Relaxed structures from a DFT study of interstitial H in amorphous In-Ga-Zn oxide (In:Ga:Zn = 3:2:1)

They can include metastable forms and reference structures, such as a clean host or a free molecule. Learned potentials proposed many of the starting structures, and made any amorphous part.

A periodic cell (Ga24HIn36O102Zn12, charge -1), relaxed in r2SCAN:
175
Lattice="13.0886 0 0 0 13.0886 0 0 0 13.0886" pbc="T T T"
O 8.318 9.943 0.036
O 5.112 2.895 0.06
O 3.08 10.836 0.147
O 2.76 0.644 0.341
O 3.758 5.354 0.347
Ga 7.611 8.276 0.357
O 10.608 0.435 0.462
In 12.599 7.343 0.536
O 3.24 8.142 0.588
O 10.793 8.385 0.86
O 0.128 1.139 1.012
O 11.645 5.442 1.071
In 7.18 11.519 1.105
O 8.05 4.729 1.215
O 0.512 9.212 1.197
O 5.468 10.33 1.171
Ga 8.485 2.843 1.31
O 10.289 3.167 1.274
Zn 4.667 6.878 1.331
O 5.746 0.099 1.443
In 3.813 12.241 1.528
In 4.269 3.831 1.725
O 11.098 11.005 1.696
Ga 1.799 1.479 1.787
In 0.743 4.755 1.829
Zn 11.611 1.887 1.855
O 2.208 3.3 1.867
O 7.823 7.624 2.106
Zn 2.133 8.392 2.201
Zn 10.185 12.581 2.259
O 5.503 5.494 2.386
O 0.773 6.764 2.402
Ga 7.272 5.862 2.514
In 9.84 8.195 2.729
O 8.437 11.854 2.67
O 3.095 0.648 2.825
O 7.864 2.096 2.843
In 10.635 4.572 2.774
In 12.647 10.176 2.791
Zn 4.986 9.566 2.937
Zn 6.055 1.293 3.021
O 12.505 3.63 3.005
O 4.019 7.906 3.154
O 11.271 0.67 3.347
O 3.754 11.076 3.313
O 4.832 2.789 3.45
O 10.168 6.343 3.589
O 0.592 11.755 3.666
O 0.964 1.636 3.843
O 1.243 9.109 3.817
O 11.248 9.165 3.957
Ga 12.871 0.231 4.071
O 6.334 10.421 4.098
O 7.428 5.34 4.268
Ga 7.767 12.023 4.384
O 6.097 12.988 4.44
O 9.844 3.571 4.488
In 0.685 7.129 4.48
Ga 8.588 2.175 4.645
Ga 0.384 3.281 4.593
In 3.185 1.5 4.693
O 1.106 5.027 4.686
Ga 3.987 7.158 4.849
O 8.767 8.326 4.767
In 2.174 10.768 4.78
O 8.915 0.346 4.943
In 5.785 4.109 4.86
O 3.963 5.245 4.927
Ga 4.845 11.638 4.866
In 8.934 6.274 5.332
O 6.982 2.518 5.454
In 6.954 9.054 5.506
O 3.19 12.607 5.545
O 5.588 7.428 5.701
In 10.234 9.641 5.696
O 2.408 7.406 5.773
O 4.133 10.134 5.779
O 8.425 10.877 5.762
O 12.55 0.216 5.922
H 4.544 1.934 5.866
O 1.972 2.841 5.917
Ga 2.497 4.697 5.894
O 12.378 3.178 6.099
Ga 10.623 3.681 6.248
O 12.778 7.528 6.217
In 10.403 0.247 6.427
Zn 6.014 1.094 6.374
O 10.459 5.501 6.502
O 1.047 10.475 6.576
O 11.149 11.246 6.613
O 9.554 2.259 6.664
O 5.8 4.617 6.988
O 7.878 6.861 7.109
Ga 12.895 11.724 7.145
O 5.912 12.322 7.056
Ga 6.106 6.42 7.19
In 0.291 1.709 7.276
Ga 11.487 6.826 7.327
In 1.278 8.534 7.285
O 10.345 8.335 7.443
O 6.745 9.505 7.544
Zn 4.989 10.37 7.481
Zn 2.979 12.587 7.494
O 2.389 5.103 7.67
In 7.772 11.469 7.774
O 1.106 12.906 7.964
O 9.157 13.016 8.119
O 3.875 1.117 8.152
O 11.63 1.096 8.335
O 6.599 1.77 8.341
Ga 6.106 3.584 8.515
Zn 0.657 4.804 8.546
In 8.749 2.077 8.64
In 8.275 8.268 8.625
O 12.243 5.922 8.709
O 5.398 6.922 8.785
O 2.75 8.373 8.778
O 12.903 8.599 8.841
O 3.874 11.258 8.768
O 0.789 2.923 8.943
O 10.443 3.677 8.896
In 3.379 6.317 9.028
O 9.125 10.232 8.99
O 12.21 11.457 9.027
In 11.144 9.652 9.062
In 5.348 0.064 9.22
O 7.797 3.994 9.165
In 2.873 2.509 9.288
O 4.578 3.857 9.526
Ga 9.328 4.865 9.714
O 9.395 6.712 9.717
O 6.842 11.821 9.652
In 10.615 12.728 9.702
Ga 3.202 9.882 9.836
In 11.695 2.426 10.043
In 0.764 12.431 10.086
O 1.507 5.699 10.242
In 13.017 7.137 10.291
O 2.185 0.764 10.415
O 9.705 1.418 10.452
O 7.441 8.705 10.532
O 1.708 10.642 10.57
In 5.813 7.465 10.888
O 12.348 0.573 11.016
O 4.009 6.357 11.001
In 7.983 10.764 11.006
O 4.858 0.892 11.139
O 10.796 9.017 11.086
O 4.406 9.251 11.1
O 2.775 3.16 11.421
Ga 9.97 7.407 11.364
O 9.878 11.68 11.385
Zn 1.099 4.128 11.563
O 9.524 4.571 11.637
O 6.508 5.427 11.554
O 12.334 3.571 11.651
In 4.671 4.354 11.674
O 11.559 6.471 11.717
Ga 3.162 1.314 11.839
O 0.857 8.07 11.94
Zn 9.18 0.598 12.207
In 2.469 6.69 12.33
O 12.683 11.414 12.429
O 7.457 12.501 12.379
Ga 11.204 4.731 12.504
Ga 8.019 5.239 12.505
In 1.242 10.133 12.55
O 8.651 7.012 12.573
In 6.183 1.134 12.71
Ga 12.29 0.097 12.839
O 7.994 2.113 12.834
In 10.743 10.321 12.858
O 0.904 5.492 12.99
Ga 4.392 9.488 12.956
O 5.838 7.949 13.05

A periodic cell (Ga24HIn36O102Zn12, charge -1), relaxed in HSE06:
175
Lattice="13.0886 0 0 0 13.0886 0 0 0 13.0886" pbc="T T T"
O 5.119 2.901 0.049
O 8.301 9.945 0.029
O 3.057 10.825 0.178
O 2.759 0.651 0.342
O 3.76 5.348 0.329
Ga 7.602 8.281 0.358
O 10.611 0.418 0.461
In 12.605 7.341 0.538
O 3.237 8.131 0.585
O 10.799 8.37 0.863
O 0.128 1.13 1.013
O 11.651 5.439 1.062
In 7.161 11.519 1.093
O 8.043 4.73 1.21
O 0.501 9.208 1.2
O 5.465 10.324 1.166
Ga 8.48 2.852 1.311
O 10.283 3.155 1.315
Zn 4.669 6.877 1.315
O 5.723 0.093 1.429
In 3.793 12.252 1.529
In 4.281 3.835 1.711
O 11.078 10.97 1.701
Ga 1.796 1.494 1.782
In 0.758 4.764 1.828
Zn 11.596 1.853 1.85
O 2.215 3.311 1.864
O 7.83 7.622 2.099
Zn 2.127 8.391 2.197
Zn 10.178 12.55 2.257
O 5.514 5.498 2.355
O 0.772 6.761 2.41
Ga 7.279 5.86 2.52
In 9.845 8.168 2.723
O 8.401 11.867 2.658
O 3.089 0.665 2.822
O 7.844 2.101 2.833
In 10.664 4.565 2.778
In 12.636 10.167 2.795
Zn 4.977 9.584 2.94
Zn 6.038 1.289 3.015
O 12.534 3.665 3.02
O 4.025 7.914 3.159
O 11.269 0.64 3.343
O 3.743 11.093 3.31
O 4.84 2.812 3.441
O 10.1 6.311 3.566
O 0.559 11.742 3.698
O 0.951 1.634 3.846
O 1.238 9.117 3.813
O 11.223 9.161 3.946
Ga 12.864 0.234 4.088
O 6.326 10.42 4.116
O 7.41 5.343 4.278
Ga 7.752 12.016 4.38
O 6.087 12.984 4.439
O 9.852 3.537 4.47
In 0.726 7.135 4.486
Ga 8.576 2.167 4.615
Ga 0.418 3.293 4.601
In 3.183 1.5 4.69
O 1.131 5.048 4.697
O 8.764 8.316 4.785
In 2.166 10.771 4.781
O 8.899 0.349 4.938
In 5.787 4.099 4.876
Ga 4.004 7.178 4.856
Ga 4.827 11.647 4.859
O 3.994 5.269 4.95
In 8.914 6.274 5.34
O 6.994 2.521 5.458
In 6.964 9.062 5.509
O 3.18 12.617 5.54
O 5.597 7.45 5.719
In 10.232 9.634 5.693
O 2.425 7.453 5.769
O 4.115 10.161 5.779
O 8.433 10.88 5.754
O 12.519 0.239 5.938
H 4.543 1.945 5.853
O 2.001 2.867 5.879
Ga 2.522 4.71 5.895
O 12.399 3.188 6.098
Ga 10.636 3.669 6.203
O 12.796 7.522 6.207
In 10.379 0.229 6.408
Zn 6.029 1.09 6.38
O 10.461 5.49 6.47
O 1.035 10.478 6.571
O 11.149 11.25 6.572
O 9.596 2.249 6.682
O 5.821 4.615 7.001
O 7.877 6.854 7.129
Ga 12.882 11.727 7.134
O 5.937 12.319 7.069
Ga 6.104 6.422 7.198
In 0.254 1.714 7.302
Ga 11.495 6.814 7.301
In 1.264 8.547 7.284
O 10.368 8.331 7.431
O 6.759 9.512 7.534
Zn 5 10.388 7.472
Zn 2.984 12.595 7.497
O 2.405 5.162 7.656
In 7.785 11.462 7.777
O 1.097 12.908 7.951
O 9.177 13.003 8.114
O 3.901 1.101 8.17
O 6.628 1.764 8.345
O 11.645 1.107 8.393
Ga 6.122 3.573 8.522
Zn 0.682 4.807 8.535
In 8.773 2.08 8.639
In 8.272 8.266 8.627
O 12.267 5.935 8.684
O 5.378 6.928 8.783
O 2.725 8.4 8.779
O 3.878 11.254 8.769
O 0.857 2.927 8.905
O 12.907 8.606 8.856
O 10.443 3.674 8.951
In 3.359 6.369 9.026
O 9.134 10.21 8.976
O 12.195 11.454 9.011
In 11.146 9.639 9.068
In 5.376 0.064 9.224
O 7.806 3.979 9.177
In 2.899 2.487 9.294
O 4.605 3.807 9.546
O 6.861 11.817 9.65
Ga 9.319 4.865 9.734
O 9.386 6.711 9.725
In 10.613 12.717 9.703
Ga 3.188 9.902 9.843
In 11.659 2.406 10.089
In 0.761 12.443 10.059
O 1.504 5.71 10.241
In 13.024 7.135 10.283
O 2.182 0.759 10.415
O 9.698 1.395 10.454
O 7.413 8.713 10.512
O 1.703 10.672 10.588
In 5.799 7.468 10.888
O 12.354 0.548 11.031
O 3.999 6.357 10.989
In 7.982 10.756 11.004
O 4.861 0.862 11.149
O 10.78 9.018 11.087
O 4.38 9.255 11.109
O 2.782 3.146 11.417
Ga 9.97 7.406 11.363
O 9.872 11.661 11.376
O 12.337 3.576 11.644
Zn 1.111 4.129 11.557
O 6.502 5.44 11.559
In 4.673 4.354 11.664
O 9.525 4.594 11.657
O 11.567 6.483 11.705
Ga 3.164 1.302 11.835
O 0.858 8.065 11.943
Zn 9.17 0.581 12.215
In 2.471 6.688 12.327
O 7.448 12.495 12.381
Ga 11.22 4.754 12.487
Ga 8.012 5.26 12.511
O 12.665 11.387 12.468
O 8.643 7.029 12.565
In 1.23 10.129 12.553
In 6.178 1.135 12.711
Ga 12.293 0.074 12.849
O 7.989 2.094 12.852
In 10.736 10.308 12.86
O 0.913 5.492 12.993
O 5.836 7.955 13.039
Ga 4.376 9.489 12.961

A periodic cell (Ga24HIn36O102Zn12, charge +1), relaxed in r2SCAN:
175
Lattice="13.0886 0 0 0 13.0886 0 0 0 13.0886" pbc="T T T"
O 5.148 2.925 0.067
O 8.331 9.921 0.058
O 2.954 0.737 0.163
O 3.07 10.835 0.185
O 3.755 5.351 0.372
Ga 7.621 8.246 0.359
O 10.566 0.47 0.485
In 12.585 7.331 0.542
O 3.225 8.139 0.567
O 0.107 1.184 0.876
O 10.798 8.412 0.892
O 11.657 5.408 1.079
In 7.181 11.512 1.124
O 8.054 4.718 1.163
O 0.505 9.182 1.208
O 5.479 10.333 1.164
Ga 8.471 2.843 1.313
O 10.274 3.159 1.329
Ga 1.829 1.507 1.4
Zn 4.667 6.861 1.351
O 5.713 0.111 1.498
O 11.357 11.196 1.517
In 3.765 12.282 1.525
In 4.25 3.806 1.717
Zn 11.595 1.857 1.816
In 0.711 4.711 1.778
O 2.18 3.257 1.895
O 7.84 7.581 2.103
Zn 2.138 8.383 2.194
Zn 10.247 12.565 2.281
O 5.506 5.417 2.402
O 0.817 6.696 2.431
Ga 7.273 5.825 2.471
O 2.64 0.559 2.743
In 9.84 8.145 2.743
O 8.494 11.831 2.663
In 10.61 4.539 2.83
In 12.683 10.222 2.787
O 7.861 2.19 2.896
Zn 4.994 9.654 2.937
Zn 6.121 1.309 3.04
O 12.506 3.585 3.032
O 4.052 7.981 3.105
O 3.784 11.174 3.341
O 11.375 0.683 3.353
O 4.717 2.678 3.502
O 10.316 6.349 3.65
O 1.25 9.109 3.812
O 0.568 11.786 3.794
O 11.162 9.328 3.863
O 6.341 10.463 4.138
Ga 12.911 0.285 4.225
O 7.465 5.317 4.225
Ga 7.778 11.994 4.363
In 3.083 1.546 4.525
In 0.706 7.089 4.481
O 6.13 13.024 4.461
O 9.883 3.63 4.637
O 0.94 1.739 4.681
Ga 8.607 2.265 4.704
Ga 0.11 3.398 4.717
In 5.753 4.163 4.787
O 1.127 4.929 4.85
O 4.017 5.388 4.753
Ga 3.999 7.272 4.801
O 8.798 8.274 4.753
In 2.185 10.788 4.761
O 8.853 0.382 4.944
Ga 4.861 11.702 4.929
In 8.97 6.204 5.329
O 6.906 2.542 5.427
In 7.019 9.046 5.48
O 3.298 12.775 5.538
O 5.567 7.527 5.698
In 10.246 9.593 5.683
Ga 2.689 4.766 5.831
O 2.417 7.38 5.761
O 4.056 10.204 5.785
O 8.449 10.875 5.76
O 12.375 0.126 6.028
O 3.139 2.96 6.117
O 12.756 7.556 6.173
Zn 6.373 0.972 6.338
O 12.353 3.239 6.342
In 10.286 0.149 6.438
Ga 10.579 3.686 6.64
O 10.428 5.523 6.605
O 1.063 10.485 6.572
O 9.461 2.22 6.702
O 11.089 11.133 6.735
O 5.796 4.683 6.909
O 5.922 12.322 7.04
O 7.862 6.875 7.071
Ga 6.081 6.488 7.161
Ga 12.84 11.64 7.19
Ga 11.505 6.849 7.341
In 1.274 8.539 7.264
In 0.146 1.568 7.386
O 10.319 8.316 7.442
Zn 2.894 12.482 7.446
O 6.72 9.474 7.523
Zn 4.941 10.231 7.483
O 2.49 5.082 7.653
In 7.738 11.383 7.794
O 1.036 12.807 8.029
O 9.078 12.971 8.139
O 6.525 1.801 8.265
In 3.131 2.961 8.318
O 3.644 0.969 8.384
O 11.503 1.103 8.437
Ga 6.183 3.672 8.43
Zn 0.644 4.752 8.5
In 8.249 8.231 8.628
In 8.658 1.998 8.661
O 1.046 2.89 8.707
O 12.274 5.905 8.691
O 2.782 8.392 8.72
O 3.877 11.224 8.729
O 10.472 3.686 8.781
O 5.409 6.959 8.781
O 12.875 8.57 8.8
In 3.384 6.368 9.044
In 11.097 9.614 9.03
O 9.081 10.202 9.029
O 7.853 3.977 9.112
O 12.123 11.422 9.075
In 5.348 0.042 9.17
O 4.646 3.951 9.406
H 2.613 0.618 9.571
Ga 9.367 4.877 9.654
O 9.417 6.711 9.694
O 6.819 11.796 9.654
In 10.529 12.688 9.731
Ga 3.231 9.866 9.836
In 11.515 2.389 10.144
O 1.52 5.706 10.175
In 0.602 12.246 10.235
In 13.03 7.128 10.276
O 2.154 0.511 10.452
O 9.588 1.409 10.472
O 7.449 8.668 10.554
O 1.707 10.518 10.568
In 5.815 7.444 10.912
O 12.25 0.572 11.038
O 4.939 0.959 11.044
O 4.008 6.35 11.015
In 7.936 10.733 11.027
O 10.78 9.022 11.08
O 4.433 9.252 11.109
Ga 9.955 7.413 11.347
O 2.814 3.208 11.364
Zn 1.138 4.101 11.441
O 9.827 11.689 11.441
O 6.515 5.391 11.503
Ga 3.242 1.439 11.609
O 12.342 3.617 11.554
In 4.659 4.34 11.639
O 9.559 4.542 11.575
O 11.553 6.496 11.717
O 0.841 8.02 11.958
Zn 9.112 0.551 12.25
O 12.777 11.43 12.254
Ga 8.032 5.205 12.449
In 2.461 6.651 12.351
O 7.386 12.469 12.392
Ga 11.237 4.765 12.469
O 8.661 6.981 12.564
In 1.271 10.063 12.563
In 6.128 1.118 12.729
Ga 12.212 0.024 12.848
In 10.717 10.286 12.847
O 7.964 2.063 12.874
O 0.888 5.426 12.941
Ga 4.394 9.484 12.967
O 5.843 7.919 13.078

A periodic cell (Ga24HIn36O102Zn12, charge +1), relaxed in HSE06:
175
Lattice="13.0886 0 0 0 13.0886 0 0 0 13.0886" pbc="T T T"
O 5.148 2.924 0.063
O 8.314 9.923 0.054
O 2.933 0.728 0.15
O 3.046 10.819 0.208
O 3.759 5.349 0.364
Ga 7.613 8.25 0.359
O 10.581 0.442 0.481
In 12.587 7.333 0.535
O 3.226 8.13 0.575
O 0.109 1.187 0.871
O 10.796 8.39 0.887
O 11.666 5.406 1.068
In 7.162 11.51 1.118
O 8.047 4.719 1.161
O 0.492 9.175 1.211
O 5.473 10.327 1.153
Ga 8.465 2.852 1.316
Zn 4.673 6.859 1.345
Ga 1.83 1.52 1.389
O 10.266 3.146 1.369
O 5.688 0.104 1.487
In 3.743 12.288 1.512
O 11.306 11.126 1.551
In 4.261 3.812 1.706
Zn 11.585 1.832 1.81
In 0.723 4.723 1.772
O 2.187 3.272 1.866
O 7.845 7.577 2.096
Zn 2.13 8.377 2.193
Zn 10.241 12.541 2.278
O 5.516 5.417 2.386
Ga 7.281 5.822 2.48
O 0.819 6.687 2.454
O 2.653 0.577 2.726
In 9.843 8.132 2.736
O 8.457 11.852 2.655
In 10.632 4.537 2.829
In 12.671 10.201 2.803
O 7.838 2.19 2.887
Zn 4.983 9.66 2.928
Zn 6.102 1.3 3.038
O 12.527 3.626 3.041
O 4.054 7.981 3.117
O 11.383 0.657 3.343
O 3.76 11.178 3.325
O 4.713 2.692 3.5
O 10.226 6.321 3.626
O 1.246 9.108 3.813
O 0.55 11.77 3.81
O 11.158 9.287 3.876
O 6.326 10.465 4.139
Ga 12.91 0.282 4.231
O 7.457 5.313 4.238
Ga 7.763 11.993 4.362
In 3.082 1.549 4.513
In 0.754 7.084 4.496
O 6.119 13.019 4.473
O 0.951 1.738 4.635
O 9.896 3.578 4.611
Ga 8.591 2.244 4.673
Ga 0.147 3.4 4.712
In 5.762 4.152 4.807
O 4.053 5.399 4.785
Ga 4.021 7.28 4.813
O 8.781 8.287 4.764
In 2.172 10.778 4.762
O 8.847 0.378 4.94
O 1.164 4.925 4.87
Ga 4.831 11.711 4.885
In 8.935 6.238 5.34
O 6.909 2.533 5.422
In 7.012 9.072 5.487
O 3.299 12.795 5.528
O 5.583 7.542 5.714
In 10.235 9.599 5.682
Ga 2.723 4.759 5.842
O 2.439 7.41 5.767
O 4.047 10.243 5.782
O 8.443 10.883 5.758
O 12.37 0.163 6.036
O 3.17 2.956 6.107
O 12.791 7.518 6.179
O 12.358 3.234 6.316
In 10.277 0.143 6.424
Zn 6.384 0.972 6.359
Ga 10.574 3.674 6.518
O 10.417 5.511 6.565
O 1.044 10.479 6.564
O 9.482 2.211 6.707
O 11.093 11.161 6.672
O 5.831 4.681 6.925
O 7.862 6.878 7.101
O 5.947 12.333 7.089
Ga 6.081 6.491 7.174
Ga 12.832 11.65 7.175
Ga 11.504 6.828 7.314
In 1.258 8.548 7.272
In 0.117 1.577 7.415
O 10.353 8.318 7.424
Zn 2.905 12.504 7.448
O 6.731 9.493 7.519
Zn 4.965 10.3 7.472
O 2.532 5.089 7.657
In 7.757 11.388 7.809
O 1.027 12.809 8.019
O 9.101 12.969 8.136
O 6.567 1.801 8.277
In 3.159 2.954 8.298
O 3.673 0.969 8.397
Ga 6.203 3.665 8.448
O 11.51 1.112 8.478
Zn 0.667 4.76 8.483
In 8.242 8.239 8.638
In 8.701 2.021 8.662
O 1.088 2.899 8.653
O 12.291 5.917 8.67
O 2.744 8.396 8.737
O 3.867 11.221 8.736
O 10.465 3.678 8.825
O 5.387 6.955 8.785
O 12.884 8.582 8.826
In 3.367 6.395 9.048
In 11.102 9.596 9.046
O 9.094 10.179 9.013
O 7.861 3.975 9.139
O 12.106 11.417 9.054
In 5.38 0.055 9.183
O 4.663 3.902 9.416
H 2.614 0.62 9.572
Ga 9.371 4.881 9.668
O 9.413 6.717 9.7
O 6.836 11.795 9.665
In 10.53 12.686 9.732
Ga 3.214 9.875 9.838
In 11.489 2.386 10.177
O 1.513 5.706 10.167
In 0.597 12.248 10.208
In 13.041 7.123 10.269
O 2.142 0.522 10.439
O 9.588 1.392 10.478
O 7.415 8.681 10.537
O 1.704 10.546 10.588
In 5.799 7.445 10.915
O 12.262 0.559 11.034
O 3.995 6.343 11.01
In 7.934 10.729 11.034
O 4.937 0.93 11.062
O 10.765 9.024 11.089
O 4.401 9.244 11.117
O 2.818 3.202 11.385
Zn 1.146 4.109 11.447
Ga 9.959 7.411 11.351
O 9.822 11.671 11.427
O 6.501 5.4 11.517
Ga 3.24 1.432 11.603
O 12.343 3.613 11.56
In 4.654 4.338 11.639
O 9.56 4.568 11.595
O 11.565 6.505 11.704
O 0.846 8.019 11.958
Zn 9.108 0.537 12.258
O 12.755 11.418 12.279
In 2.468 6.658 12.357
O 7.382 12.466 12.402
Ga 11.251 4.783 12.457
Ga 8.024 5.223 12.453
O 8.648 6.995 12.551
In 1.252 10.066 12.567
In 6.128 1.118 12.735
Ga 12.227 0.029 12.836
In 10.712 10.281 12.85
O 7.96 2.045 12.895
O 0.897 5.444 12.946
Ga 4.377 9.482 12.968
O 5.841 7.922 13.069

A periodic cell (Ga24HIn36O102Zn12, charge +1), relaxed in r2SCAN:
175
Lattice="13.0886 0 0 0 13.0886 0 0 0 13.0886" pbc="T T T"
O 2.998 0.769 0.102
O 5.205 2.985 0.122
O 8.294 9.944 0.052
O 3.011 10.861 0.128
O 3.729 5.362 0.368
Ga 7.603 8.266 0.373
O 10.66 0.383 0.482
In 12.588 7.314 0.543
O 3.208 8.157 0.566
O 0.146 1.259 0.827
O 10.758 8.319 0.824
O 11.645 5.359 1.093
O 5.418 10.366 1.137
In 7.139 11.525 1.11
O 8.057 4.735 1.192
O 0.473 9.171 1.222
Ga 1.875 1.557 1.332
Zn 4.665 6.9 1.327
Ga 8.404 2.856 1.422
O 10.215 3.078 1.431
O 5.661 0.121 1.463
In 3.73 12.267 1.509
Zn 11.61 1.831 1.791
In 4.265 3.866 1.753
In 0.692 4.708 1.792
O 10.97 10.881 1.814
O 2.193 3.287 1.908
O 7.841 7.603 2.111
Zn 2.125 8.388 2.195
Zn 10.221 12.561 2.315
O 5.508 5.487 2.361
O 0.782 6.694 2.432
Ga 7.275 5.847 2.513
O 8.386 12.013 2.642
O 2.601 0.575 2.695
In 9.875 8.163 2.73
In 10.582 4.508 2.846
In 12.643 10.174 2.829
Zn 4.971 9.667 2.929
Zn 6.053 1.289 3.012
O 7.696 2.34 3.026
O 12.492 3.569 3.046
O 4.032 7.991 3.092
O 11.406 0.661 3.319
O 3.763 11.173 3.318
O 4.699 2.702 3.508
O 10.197 6.31 3.621
O 1.254 9.093 3.818
O 0.542 11.758 3.792
O 11.314 9.072 3.994
O 6.336 10.478 4.106
Ga 12.9 0.259 4.234
O 7.403 5.322 4.277
Ga 7.722 12.074 4.374
O 6.077 13.06 4.419
In 3.078 1.547 4.474
In 0.672 7.094 4.474
Ga 0.148 3.394 4.7
O 9.772 3.612 4.658
O 8.798 8.312 4.739
In 2.184 10.776 4.749
O 0.929 1.704 4.771
Ga 8.452 2.242 4.833
O 1.164 4.914 4.804
O 4.063 5.398 4.771
Ga 3.999 7.285 4.787
O 8.877 0.41 4.916
In 5.746 4.096 4.87
Ga 4.891 11.691 4.954
In 8.93 6.241 5.344
In 7.038 9.114 5.473
O 3.272 12.766 5.458
O 6.768 2.44 5.679
O 5.557 7.608 5.684
In 10.252 9.585 5.692
O 4.011 10.164 5.744
Ga 2.706 4.787 5.823
O 2.41 7.335 5.753
O 8.465 10.935 5.753
O 12.3 0.088 6.021
O 3.185 2.966 6.068
O 12.764 7.457 6.207
O 12.331 3.277 6.301
In 10.211 0.098 6.462
Ga 10.539 3.7 6.46
Zn 5.876 0.976 6.628
O 10.381 5.525 6.636
O 1.021 10.448 6.558
O 9.461 2.231 6.745
O 11.062 11.1 6.814
O 5.86 12.105 6.817
O 5.815 4.77 6.942
Ga 6.069 6.593 7.139
O 7.859 6.924 7.081
In 1.242 8.497 7.244
Ga 12.835 11.63 7.18
In 0.107 1.588 7.289
Ga 11.493 6.833 7.396
Zn 4.934 10.209 7.424
Zn 2.947 12.583 7.355
O 10.312 8.325 7.467
O 6.732 9.474 7.529
O 2.496 5.017 7.65
In 7.65 11.445 7.808
O 4.196 0.97 7.949
O 1.1 12.863 7.904
O 9.035 13.013 8.205
In 3.215 2.826 8.255
O 11.537 1.094 8.459
O 6.637 1.978 8.505
Ga 6.249 3.925 8.518
Zn 0.68 4.683 8.512
O 1.127 2.796 8.647
In 8.284 8.271 8.637
In 8.829 2.108 8.747
O 12.29 5.834 8.704
O 3.72 11.079 8.659
O 5.388 6.945 8.789
O 2.672 8.267 8.76
O 12.812 8.513 8.773
O 10.51 3.657 8.905
In 11.105 9.66 9.045
O 9.065 10.284 9.038
O 7.941 4.114 9.118
In 3.39 6.265 9.053
O 12.225 11.453 9.087
H 6.202 1.705 9.338
O 4.634 3.958 9.405
O 6.599 11.76 9.641
In 4.768 12.714 9.589
Ga 9.474 4.947 9.704
O 9.49 6.776 9.724
In 10.574 12.66 9.731
Ga 3.087 9.738 9.834
In 0.871 12.393 10.03
In 11.626 2.359 10.175
O 1.518 5.654 10.19
O 2.718 0.204 10.274
In 13.04 7.097 10.262
O 7.416 8.706 10.525
O 1.599 10.512 10.549
O 9.716 1.386 10.551
In 5.808 7.457 10.906
O 12.533 0.556 11.009
O 5.075 1.198 10.97
O 4.008 6.348 11.024
In 7.893 10.773 11
O 10.775 9.079 11.1
O 4.367 9.26 11.084
O 2.795 3.184 11.356
Ga 9.983 7.468 11.409
O 9.799 11.719 11.441
Ga 3.253 1.427 11.514
Zn 1.147 4.116 11.495
O 6.509 5.382 11.502
O 12.365 3.591 11.621
O 9.559 4.562 11.621
In 4.645 4.341 11.677
O 11.566 6.494 11.72
O 0.842 8.028 11.935
Zn 9.145 0.513 12.301
In 2.457 6.673 12.349
O 7.331 12.469 12.355
Ga 11.24 4.77 12.473
Ga 8.022 5.226 12.474
O 8.614 7.01 12.536
O 12.62 11.358 12.542
In 1.186 10.085 12.558
Ga 12.313 0.061 12.802
In 6.133 1.16 12.755
Ga 4.343 9.507 12.944
In 10.676 10.313 12.91
O 8.003 1.988 12.995
O 0.879 5.459 12.963
O 5.825 7.956 13.054
